Computed properties of CsKHI (P4mm)

The formula and the starting structure were drawn at random, so another structure may well be more stable.

How was it computed?
Structure relaxed by LDA in the program GPAW. Also run on that structure: G0W0@PBE (ABINIT). Relaxed separately: the machine-learned potential PET-OMat-S.

Computing times, on virtual CPUs of a shared server
Method | k-points | One run
LDA (GPAW) | 7×7×4 | 33 s on 2 CPUs
r2SCAN+D3(BJ) (GPAW) | 7×7×4 | 1.7 min on 2 CPUs
PBE0@PBE (GPAW) | 4×4×2 | 48 s on 2 CPUs
G0W0@PBE (ABINIT) | 3×3×2 | not given
PET-OMat-S | n/a | under 1 s on 1 CPU
One run is the wall time to compute the 4-atom cell from scratch, at fixed geometry with those k-points, plus any analysis of its bands, orbitals and charges, which differs between methods.

The G0W0@PBE k-mesh misses a band edge, which was reached by a step of 0.42 eV along the LDA bands. Spin-orbit coupling is left out of the properties listed below, though the crystal holds I. The formation energy's elemental references include the I2 molecule. In LDA, the conduction edge lies off the points of symmetry and was only roughly located, which at times puts the electron mass 10% or more off.

Where are the atoms?
The crystal is tetragonal (P4mm). Its primitive cell in POSCAR format:
CsKHI
1.0
0 3.2087 -3.2087
0 3.2087 3.2087
7.5385 0 0
H K I Cs
1 1 1 1
Direct
0 0 0.0618
0 0 0.4004
0.5 0.5 0.5079
0.5 0.5 0.9967

Cs has 4 H at 3.25 and 2 I at 3.69 to 3.85 Å; K has 1 H at 2.55 and 4 I at 3.31 Å.

What is known of its stability?
At 0 K, LDA finds almost no stiffness against one strain, though LDA in the program VASP finds no imaginary vibration at the zone centre.

What does the calculation predict?
Band gap (eV): LDA gives 2.74, G0W0@PBE gives 5.08
Formation energy (eV/atom): LDA gives −0.984, PET-OMat-S gives −0.867
Volume per atom (Å³): LDA gives 38.81, PET-OMat-S gives 45.04
Bulk modulus (GPa): PET-OMat-S gives 8
Harmonic-mean electron mass (m_e): LDA gives 0.655
Shear modulus (GPa): PET-OMat-S gives 3

In LDA the gap is nearly direct; the valence edge is mainly H s.